Relaxed surfaces of Ir4Ge5 (P-4c2)

Miller indices refer to the conventional cell with roughly a = 5.6 Å, c = 18.4 Å. A slab's termination, or an adsorbate's site, needn't be the most stable one. Unless it was free, the lattice is the bulk crystal's, which may come from another functional.

A (112) slab (100 Ge and 80 Ir atoms), relaxed in r2SCAN+rVV10 with the first 68 atoms held:
180
Lattice="7.9544 0 0 0 19.9737 0 0 0 32.8137" pbc="T T F"
Ge 0.579 15.422 13.025
Ge 5.451 1.344 13.238
Ir 1.989 5.378 13.165
Ir 5.966 15.365 13.165
Ge 0.314 7.081 13.343
Ge 3.399 15.302 13.302
Ir 0 1.366 13.591
Ir 3.977 11.353 13.591
Ge 5.815 12.937 13.647
Ge 2.503 1.093 13.815
Ir 5.966 7.411 14.047
Ir 1.989 17.397 14.047
Ge 0 18.861 14.053
Ge 3.663 6.671 14.287
Ge 6.117 4.813 14.456
Ir 3.977 3.651 14.583
Ir 0 13.638 14.583
Ge 2.14 12.476 14.709
Ge 7.64 10.618 14.879
Ir 1.989 9.879 15.119
Ge 3.977 18.402 15.112
Ir 5.966 19.866 15.119
Ge 6.48 16.196 15.351
Ge 1.838 4.352 15.518
Ir 0 5.936 15.575
Ir 3.977 15.923 15.575
Ge 4.291 10.208 15.822
Ge 7.376 1.988 15.864
Ge 1.474 15.946 15.927
Ir 1.989 1.924 16.001
Ir 5.966 11.911 16.001
Ge 4.556 1.867 16.141
Ge 1.412 7.853 16.407
Ir 3.977 7.853 16.407
Ge 6.543 7.853 16.407
Ir 0 17.839 16.407
Ge 4.556 13.838 16.673
Ir 5.966 3.794 16.813
Ir 1.989 13.781 16.813
Ge 7.376 13.718 16.95
Ge 1.474 19.733 16.886
Ge 4.291 5.497 16.991
Ir 0 9.769 17.239
Ir 3.977 19.756 17.239
Ge 1.838 11.353 17.296
Ge 6.48 19.483 17.463
Ir 1.989 5.827 17.695
Ir 5.966 15.813 17.695
Ge 3.977 17.277 17.702
Ge 7.64 5.087 17.935
Ge 2.14 3.229 18.105
Ir 0 2.067 18.231
Ir 3.977 12.054 18.231
Ge 6.117 10.892 18.357
Ge 3.663 9.034 18.527
Ir 5.966 8.295 18.767
Ge 0 16.818 18.76
Ir 1.989 18.282 18.767
Ge 2.503 14.612 18.999
Ge 5.815 2.769 19.166
Ir 3.977 4.352 19.223
Ir 0 14.339 19.223
Ge 3.399 0.404 19.512
Ge 0.314 8.625 19.471
Ir 5.966 0.34 19.649
Ir 1.989 10.327 19.649
Ge 5.451 14.362 19.575
Ge 0.579 0.283 19.789
Ge 5.983 8.284 7.279
Ir 3.971 7.084 7.671
Ge 0.03 14.229 7.684
Ge 3.841 1.62 7.756
Ge 1.65 7.511 7.913
Ir 5.951 2.978 7.952
Ge 6.099 0.351 8.059
Ir 2.062 13.05 8.098
Ge 4.414 13.354 8.27
Ir 7.887 9.123 8.372
Ir 3.939 19.167 8.412
Ge 7.446 5.032 8.478
Ge 4.559 4.96 8.65
Ge 1.557 19.268 8.692
Ir 2.035 5.229 8.768
Ir 6.066 15.017 8.791
Ge 1.415 10.962 9.06
Ge 6.421 10.968 9.141
Ge 4.584 16.913 9.133
Ir 0.056 1.073 9.241
Ir 3.941 11.115 9.215
Ge 1.566 2.934 9.445
Ir 6.035 6.859 9.503
Ge 7.53 16.885 9.543
Ir 2.064 17.051 9.53
Ge 4.262 8.642 9.626
Ir 3.992 2.91 9.95
Ir 7.889 12.875 9.917
Ge 1.814 14.592 9.996
Ge 6.633 2.845 10.211
Ir 6.092 18.894 10.262
Ir 1.995 8.986 10.415
Ge 4.102 0.497 10.476
Ge 7.664 8.19 10.626
Ge 2.108 6.447 10.81
Ir 7.928 5.179 10.932
Ir 3.984 15.258 10.938
Ge 6.124 14.068 11.045
Ge 3.747 12.397 11.2
Ge -0.001 0.013 11.45
Ir 2.008 1.498 11.477
Ir 5.979 11.482 11.545
Ge 2.475 17.847 11.687
Ge 5.778 5.935 11.827
Ir 3.973 7.542 11.942
Ir 0.01 17.524 11.936
Ge 0.405 11.719 12.042
Ge 5.411 17.474 12.107
Ge 3.41 3.585 12.201
Ir 5.949 3.523 12.386
Ir 1.983 13.512 12.365
Ge 0.601 3.444 12.51
Ge 5.388 9.436 12.753
Ir 7.946 9.422 12.767
Ge 2.565 9.458 12.752
Ir 3.991 19.417 12.762
Ir 7.946 6.283 20.047
Ge 2.565 6.248 20.062
Ge 5.388 6.269 20.061
Ir 3.991 16.262 20.052
Ge 0.601 12.261 20.303
Ir 1.983 2.193 20.449
Ir 5.949 12.183 20.428
Ge 3.41 12.121 20.613
Ge 5.411 18.205 20.706
Ge 0.405 3.987 20.771
Ir 3.973 8.163 20.872
Ir 0.01 18.155 20.878
Ge 5.778 9.771 20.987
Ge 2.475 17.832 21.127
Ir 5.979 4.224 21.269
Ir 2.008 14.208 21.337
Ge -0.001 15.693 21.364
Ge 3.747 3.308 21.613
Ge 6.124 1.637 21.768
Ir 3.984 0.447 21.876
Ir 7.928 10.526 21.882
Ge 2.108 9.258 22.004
Ge 7.664 7.515 22.187
Ge 4.102 15.208 22.338
Ir 1.995 6.719 22.399
Ge 6.633 12.86 22.603
Ir 6.092 16.785 22.551
Ge 1.814 1.113 22.818
Ir 7.889 2.831 22.897
Ir 3.992 12.796 22.864
Ge 4.262 7.063 23.188
Ir 6.035 8.846 23.311
Ir 2.064 18.628 23.284
Ge 7.53 18.794 23.271
Ge 1.566 12.772 23.368
Ir 3.941 4.59 23.599
Ir 0.056 14.632 23.573
Ge 6.421 4.737 23.673
Ge 4.584 18.766 23.68
Ge 1.415 4.743 23.754
Ir 6.066 0.689 24.022
Ir 2.035 10.476 24.046
Ge 1.557 16.411 24.121
Ge 4.559 10.745 24.163
Ge 7.446 10.674 24.336
Ir 7.887 6.583 24.442
Ir 3.939 16.512 24.402
Ge 4.414 2.352 24.544
Ir 2.062 2.655 24.715
Ge 6.099 15.354 24.754
Ge 1.65 8.194 24.9
Ir 5.951 12.728 24.861
Ge 0.03 1.476 25.13
Ir 3.971 8.621 25.142
Ge 3.841 14.086 25.058
Ge 5.983 7.421 25.534
